Relaxed point defects in Bi3SbTe6 (P21/m)

Each is one defect in a periodic cell, named by the atoms that it adds and removes. Nearby atoms may have rearranged, and its site needn't be the most stable one. Unless it was free, the lattice is the bulk crystal's, which may come from another functional.

Te in place of one Bi atom (Bi17Sb6Te37, charge +3), relaxed in r2SCAN+rVV10:
60
Lattice="13.0187 0 -0.0185 0 13.0211 0 -4.3224 0 12.6018" pbc="T T T"
Sb 10.246 9.513 0.221
Sb 10.53 5.428 0.308
Sb 10.681 1.234 0.418
Te 4.741 5.452 0.944
Te 4.734 9.782 0.867
Te 4.639 1.104 0.981
Te 12.212 3.385 1.529
Te 12.145 7.598 1.483
Bi 6.888 11.975 1.744
Bi 6.916 3.23 1.779
Bi 6.863 7.586 1.819
Te -0.357 12.357 1.77
Te 8.906 5.418 2.649
Te 8.939 1.076 2.664
Te 8.915 9.806 2.674
Te 1.566 0.971 3.039
Te 1.976 5.341 3.33
Te 2.046 9.768 3.296
Bi -0.839 5.501 4.234
Bi -0.787 9.794 4.168
Te -0.916 1.199 4.602
Te 5.634 3.227 4.848
Te 5.684 7.566 4.782
Te 5.681 11.935 4.818
Bi 2.669 7.586 5.413
Bi 2.722 11.865 5.513
Bi 2.717 3.333 5.669
Te -0.391 7.677 6.238
Te 9.108 1.059 6.277
Te 9.125 5.393 6.294
Te 9.148 9.738 6.278
Te -0.402 11.986 6.286
Te -0.418 3.322 6.39
Bi 6.113 5.398 7.034
Bi 6.113 9.758 7.013
Bi 6.036 1.056 7.105
Te 3.039 9.759 7.644
Te 3.035 5.421 7.723
Te 3.062 1.038 7.825
Bi 9.487 3.213 8.329
Bi 9.538 7.556 8.31
Bi 9.509 11.879 8.307
Te 6.68 3.239 9.244
Te 6.718 7.583 9.211
Te 6.705 11.884 9.238
Te -0.226 7.571 9.931
Te -0.165 11.934 9.859
Te -0.247 3.259 9.965
Bi 1.809 9.802 10.826
Bi 1.8 1.056 10.875
Bi 1.666 5.344 10.856
Te -3.477 1.072 11.068
Te -3.548 5.419 11.073
Te -3.523 9.769 11.096
Te 4.01 3.233 11.705
Te 4.066 7.634 11.673
Te 3.955 11.943 11.654
Sb -1.901 7.563 12.229
Sb -1.802 11.86 12.192
Sb -1.944 3.229 12.272

Te in place of one Bi atom (Bi17Sb6Te37, atomic moments summing to 0.6 μB), relaxed in r2SCAN+rVV10:
60
Lattice="13.0187 0 -0.0185 0 13.0211 0 -4.3224 0 12.6018" pbc="T T T"
Sb 10.551 9.813 0.232
Sb 10.535 5.502 0.329
Sb 10.538 1.157 0.362
Te 4.698 1.069 0.921
Te 4.689 5.413 0.904
Te 4.709 9.769 0.891
Te 12.183 3.292 1.501
Te 12.179 7.646 1.454
Te 12.148 11.935 1.49
Bi 6.891 7.593 1.732
Bi 6.888 3.228 1.768
Bi 6.904 11.939 1.759
Te 8.89 5.425 2.646
Te 8.922 9.747 2.59
Te 8.909 1.083 2.688
Te 2.094 1.153 3.314
Te 1.974 5.445 3.349
Te 2.019 9.809 3.321
Te -0.572 1.051 4.138
Bi -0.816 9.792 4.167
Bi -0.834 5.448 4.312
Te 5.637 3.228 4.835
Te 5.665 7.58 4.807
Te 5.679 11.926 4.846
Bi 2.65 7.614 5.491
Bi 2.695 11.924 5.549
Bi 2.617 3.332 5.609
Te -0.432 12.048 6.149
Te 9.109 1.048 6.328
Te 9.129 5.386 6.298
Te -0.411 7.68 6.267
Te 9.121 9.74 6.309
Te -0.396 3.411 6.387
Bi 6.072 5.41 7.043
Bi 6.064 9.735 7.049
Bi 6.067 1.087 7.084
Te 3.033 9.792 7.734
Te 3.019 1.104 7.779
Te 3.077 5.503 7.78
Bi 9.513 3.208 8.337
Bi 9.533 7.544 8.322
Bi 9.461 11.89 8.37
Te 6.719 7.562 9.24
Te 6.691 3.245 9.258
Te 6.657 11.894 9.257
Te -0.244 3.242 9.923
Te -0.238 7.581 9.93
Te -0.238 11.916 9.875
Bi 1.786 1.091 10.797
Bi 1.783 5.423 10.832
Bi 1.774 9.776 10.825
Te -3.518 1.039 11.097
Te -3.507 5.372 11.107
Te -3.512 9.71 11.083
Te 3.959 7.562 11.643
Te 3.953 3.226 11.674
Te 3.943 11.933 11.671
Sb -1.875 11.847 12.22
Sb -1.854 3.175 12.264
Sb -1.858 7.498 12.266

Te in place of one Bi atom (Bi17Sb6Te37, charge +3), relaxed in HSE06:
60
Lattice="13.0187 0 -0.0185 0 13.0211 0 -4.3224 0 12.6018" pbc="T T T"
Sb 10.22 9.455 0.264
Sb 10.516 5.408 0.37
Sb 10.677 1.261 0.483
Te 4.746 9.787 0.845
Te 4.699 1.105 0.923
Te 4.776 5.445 0.928
Te 12.202 3.391 1.536
Te 12.117 7.566 1.465
Bi 6.898 11.966 1.73
Bi 6.929 3.223 1.772
Bi 6.858 7.58 1.825
Te -0.369 12.375 1.752
Te 8.932 1.074 2.674
Te 8.894 5.422 2.66
Te 8.9 9.798 2.683
Te 1.451 0.967 3.02
Te 1.968 5.351 3.346
Te 2.051 9.788 3.316
Bi -0.807 5.504 4.231
Bi -0.75 9.79 4.156
Te -0.909 1.195 4.624
Te 5.683 7.567 4.811
Te 5.649 3.234 4.887
Te 5.683 11.933 4.853
Bi 2.682 7.594 5.399
Bi 2.757 11.856 5.535
Bi 2.758 3.341 5.674
Te -0.39 7.681 6.204
Te 9.105 1.062 6.3
Te 9.116 5.393 6.323
Te 9.136 9.737 6.302
Te -0.408 11.995 6.254
Te -0.419 3.305 6.359
Bi 6.111 5.399 7.038
Bi 6.108 9.758 7.015
Bi 6.024 1.057 7.108
Te 3.04 9.771 7.608
Te 3.035 5.418 7.676
Te 3.069 1.046 7.785
Bi 9.462 3.214 8.327
Bi 9.502 7.559 8.311
Bi 9.474 11.887 8.298
Te 6.684 3.24 9.22
Te 6.714 7.586 9.2
Te 6.702 11.882 9.211
Te -0.215 7.567 9.927
Te -0.155 11.938 9.866
Te -0.232 3.261 9.959
Bi 1.792 9.813 10.842
Bi 1.812 1.055 10.885
Bi 1.651 5.334 10.863
Te -3.448 1.083 11.083
Te -3.524 5.417 11.082
Te -3.486 9.765 11.097
Te 3.985 3.228 11.742
Te 4.057 7.645 11.723
Te 3.926 11.938 11.68
Sb -1.799 11.866 12.145
Sb -1.925 3.237 12.215
Sb -1.889 7.562 12.172

Te in place of one Bi atom (Bi17Sb6Te37, charge +1), relaxed in HSE06:
60
Lattice="13.0187 0 -0.0185 0 13.0211 0 -4.3224 0 12.6018" pbc="T T T"
Sb 10.52 1.176 0.409
Sb 10.514 5.519 0.387
Sb 10.505 9.857 0.382
Te 4.712 1.1 0.884
Te 4.731 5.443 0.865
Te 4.736 9.788 0.862
Te 12.165 3.298 1.481
Te 12.155 7.642 1.481
Te 12.152 11.988 1.478
Bi 6.898 7.608 1.737
Bi 6.882 11.968 1.744
Bi 6.885 3.24 1.751
Te 8.895 1.107 2.684
Te 8.883 5.436 2.659
Te 8.881 9.794 2.66
Te 2.082 1.108 3.243
Te 2.006 5.425 3.332
Te 2.01 9.792 3.329
Te -0.529 1.131 4.194
Bi -0.779 5.479 4.201
Bi -0.778 9.803 4.197
Te 5.656 7.548 4.847
Te 5.665 3.194 4.882
Te 5.67 11.908 4.881
Bi 2.714 3.292 5.535
Bi 2.656 7.594 5.478
Bi 2.711 11.898 5.525
Te -0.436 3.163 6.144
Te -0.431 12.085 6.137
Te -0.423 7.628 6.215
Te 9.121 5.348 6.344
Te 9.128 9.715 6.348
Te 9.063 1.013 6.362
Bi 6.056 9.708 7.049
Bi 6.035 1.034 7.125
Bi 6.058 5.39 7.056
Te 3.004 1.085 7.74
Te 3.03 5.424 7.687
Te 3.031 9.772 7.685
Bi 9.475 7.514 8.327
Bi 9.424 3.161 8.353
Bi 9.419 11.858 8.366
Te 6.694 7.541 9.232
Te 6.658 3.22 9.256
Te 6.651 11.859 9.26
Te -0.192 3.283 9.874
Te -0.209 7.598 9.928
Te -0.198 11.927 9.869
Bi 1.795 1.105 10.794
Bi 1.785 9.786 10.844
Bi 1.788 5.44 10.853
Te -3.477 1.043 11.093
Te -3.484 5.393 11.106
Te -3.48 9.715 11.106
Te 3.937 3.243 11.715
Te 3.977 7.6 11.708
Te 3.939 11.95 11.715
Sb -1.844 3.189 12.148
Sb -1.84 7.515 12.202
Sb -1.839 11.852 12.151

Te in place of one Bi atom (Bi17Sb6Te37, atomic moments summing to 0.6 μB), relaxed in HSE06:
60
Lattice="13.0187 0 -0.0185 0 13.0211 0 -4.3224 0 12.6018" pbc="T T T"
Sb 10.543 9.811 0.287
Sb 10.533 1.152 0.415
Sb 10.535 5.492 0.384
Te 4.724 1.073 0.89
Te 4.707 5.411 0.877
Te 4.729 9.772 0.861
Te 12.151 7.647 1.443
Te 12.149 3.288 1.507
Te 12.112 11.924 1.475
Bi 6.894 7.59 1.715
Bi 6.906 11.933 1.733
Bi 6.888 3.227 1.753
Te 8.881 5.425 2.644
Te 8.91 9.746 2.584
Te 8.889 1.083 2.681
Te 2.085 1.162 3.332
Te 2.027 9.814 3.331
Te 1.978 5.442 3.364
Te -0.525 1.048 4.17
Bi -0.771 9.789 4.169
Bi -0.793 5.457 4.327
Te 5.66 7.579 4.841
Te 5.634 3.233 4.867
Te 5.676 11.927 4.876
Bi 2.652 7.615 5.482
Bi 2.709 11.927 5.547
Bi 2.62 3.333 5.61
Te -0.438 12.051 6.1
Te -0.422 7.689 6.241
Te 9.142 5.382 6.323
Te 9.128 9.746 6.333
Te 9.103 1.051 6.359
Te -0.394 3.44 6.383
Bi 6.07 5.409 7.047
Bi 6.053 1.093 7.086
Bi 6.063 9.734 7.055
Te 3.077 5.5 7.743
Te 3.04 9.791 7.7
Te 3.021 1.104 7.751
Bi 9.478 3.213 8.33
Bi 9.485 7.55 8.309
Bi 9.42 11.892 8.362
Te 6.694 3.246 9.241
Te 6.711 7.557 9.235
Te 6.651 11.896 9.244
Te -0.233 3.234 9.921
Te -0.219 7.573 9.931
Te -0.212 11.91 9.886
Bi 1.784 1.095 10.82
Bi 1.777 9.771 10.842
Bi 1.78 5.419 10.852
Te -3.5 1.038 11.106
Te -3.482 5.372 11.111
Te -3.488 9.705 11.089
Te 3.932 3.221 11.708
Te 3.94 7.559 11.671
Te 3.926 11.93 11.688
Sb -1.852 3.171 12.208
Sb -1.85 7.497 12.207
Sb -1.868 11.849 12.155

Te in place of one Bi atom (Bi17Sb6Te37, charge -1), relaxed in HSE06:
60
Lattice="13.0187 0 -0.0185 0 13.0211 0 -4.3224 0 12.6018" pbc="T T T"
Sb 10.627 5.651 0.206
Sb 10.534 1.283 0.3
Sb 10.602 9.947 0.339
Te 4.734 1.249 0.907
Te 4.743 5.546 0.851
Te 4.681 9.898 0.896
Te 12.111 3.473 1.326
Te 12.136 12.108 1.449
Te 12.181 7.72 1.453
Bi 6.931 3.374 1.718
Bi 6.918 7.689 1.69
Bi 6.912 12.06 1.732
Te 8.966 5.586 2.508
Te 8.927 1.216 2.6
Te 8.914 9.89 2.585
Te 2.058 0.953 3.435
Te 2.026 5.363 3.356
Te 1.913 9.783 3.447
Te -0.597 1.083 4.187
Bi -0.79 5.331 4.184
Bi -0.846 9.706 4.492
Te 5.646 7.528 4.833
Te 5.662 3.149 4.852
Te 5.512 11.858 4.87
Bi 2.654 7.532 5.493
Bi 2.702 3.182 5.551
Bi 2.522 11.8 5.729
Te -0.435 3.088 6.101
Te 9.099 5.26 6.249
Te 9.104 9.618 6.212
Te 9.127 0.932 6.286
Te -0.433 7.389 6.254
Te -0.358 11.215 6.878
Bi 6.04 5.332 7.01
Bi 6.067 0.927 7.072
Bi 6.049 9.693 7.082
Te 3.043 5.364 7.7
Te 3.066 1.065 7.799
Te 3.114 9.62 7.806
Bi 9.507 7.413 8.211
Bi 9.639 11.718 8.191
Bi 9.455 3.07 8.282
Te 6.706 3.174 9.212
Te 6.751 7.501 9.195
Te 6.795 11.825 9.214
Te -0.214 3.356 9.884
Te -0.244 7.727 9.907
Te -0.26 12.116 10.062
Bi 1.768 5.565 10.816
Bi 1.799 1.21 10.859
Bi 1.727 9.9 10.856
Te -3.503 5.469 11.024
Te -3.523 1.102 11.068
Te -3.488 9.796 11.095
Te 3.886 7.74 11.625
Te 3.938 3.39 11.664
Te 3.932 12.047 11.677
Sb -1.901 3.229 12.127
Sb -1.878 7.573 12.185
Sb -1.942 11.909 12.304
